Relaxed structures: P63/mmc Re(0001) on R-3 BiI3(0001)

7 cells of Re(0001) on 1 of BiI3(0001), with [41-50] along [1-210]; the film is strained by +3.9% and +3.9% in the plane and −2.4% along its normal. The learned potential PET-MAD placed the film on the substrate, for up to three pairs of terminations. DFT then relaxed up to 6 Å on each side of the interface, with the rest of the substrate held and the rest of the film rigid, and the same atoms of each slab alone.

The interface (Bi6I18Re42), relaxed in r2SCAN+rVV10:
66
Lattice="7.5586 0 0 -3.7793 6.5459 0 0 0 44.8" pbc="T T F"
I 1.249 2.19 7.132
I -2.507 4.368 7.134
I 1.258 6.533 7.133
Bi 0.002 4.367 8.928
Bi -3.778 6.545 8.927
I -1.242 2.172 10.727
I 2.523 4.38 10.727
I -1.276 6.534 10.732
I 5.023 0.017 14.01
I 1.283 2.187 14.01
I 5.032 4.341 14.01
Bi 3.779 2.182 15.825
Bi 0 4.364 15.803
I -1.252 2.204 17.618
I 2.496 4.359 17.618
I -1.244 6.528 17.618
I 1.19 2.252 20.77
I -2.496 4.409 20.792
I 1.296 6.379 20.873
Bi 3.777 2.289 22.532
Bi -0.02 0.093 22.581
I -1.184 2.479 24.271
I 2.524 0.119 24.634
I 2.599 4.378 24.676
Re 6.194 2.255 27.029
Re 0.828 0.41 27.083
Re 3.502 1.301 27.091
Re 1.344 3.212 27.086
Re 4.021 4.143 27.068
Re -0.831 5.069 27.08
Re 1.888 6.01 27.09
Re 2.422 0.079 29.118
Re 5.122 1.035 29.111
Re 0.251 1.951 29.103
Re 2.976 2.899 29.111
Re -1.886 3.809 29.101
Re 0.804 4.752 29.115
Re 3.501 5.699 29.11
Re 0.805 0.389 31.388
Re 3.506 1.315 31.388
Re 6.207 2.254 31.39
Re 1.351 3.188 31.382
Re 4.047 4.129 31.384
Re -0.817 5.059 31.387
Re 1.882 5.992 31.384
Re 2.427 0.08 33.48
Re 5.127 1.015 33.48
Re 0.268 1.95 33.48
Re 2.967 2.885 33.48
Re -1.892 3.82 33.48
Re 0.807 4.755 33.48
Re 3.507 5.69 33.48
Re 0.805 0.392 35.703
Re 3.505 1.327 35.703
Re 6.204 2.263 35.703
Re 1.345 3.198 35.703
Re 4.045 4.133 35.703
Re -0.814 5.068 35.703
Re 1.885 6.003 35.703
Re 2.423 0.08 37.727
Re 5.122 1.015 37.727
Re 0.263 1.95 37.727
Re 2.963 2.885 37.727
Re -1.896 3.82 37.727
Re 0.803 4.755 37.727
Re 3.503 5.691 37.727

The strained slab of P63/mmc Re(0001) alone (Re42), relaxed in r2SCAN+rVV10:
42
Lattice="7.5586 0 0 -3.7793 6.5459 0 0 0 24" pbc="T T F"
Re 0.813 0.373 6.674
Re 3.512 1.308 6.674
Re 6.212 2.244 6.674
Re 1.353 3.179 6.674
Re 4.052 4.114 6.674
Re -0.807 5.049 6.674
Re 1.893 5.984 6.674
Re 2.435 0.066 8.698
Re 5.135 1.001 8.698
Re 0.276 1.936 8.698
Re 2.975 2.871 8.698
Re -1.884 3.806 8.698
Re 0.816 4.741 8.698
Re 3.515 5.676 8.698
Re 0.813 0.363 10.968
Re 3.512 1.299 10.968
Re 6.212 2.234 10.968
Re 1.353 3.169 10.968
Re 4.052 4.104 10.968
Re -0.807 5.039 10.968
Re 1.892 5.974 10.968
Re 2.433 0.062 13.063
Re 5.133 0.997 13.063
Re 0.273 1.932 13.063
Re 2.973 2.867 13.063
Re -1.886 3.802 13.063
Re 0.813 4.737 13.063
Re 3.513 5.673 13.063
Re 0.811 0.375 15.285
Re 3.511 1.31 15.285
Re 6.21 2.245 15.285
Re 1.351 3.18 15.285
Re 4.051 4.115 15.285
Re -0.809 5.05 15.285
Re 1.891 5.985 15.285
Re 2.429 0.062 17.31
Re 5.128 0.997 17.31
Re 0.269 1.932 17.31
Re 2.969 2.868 17.31
Re -1.89 3.803 17.31
Re 0.809 4.738 17.31
Re 3.508 5.673 17.31
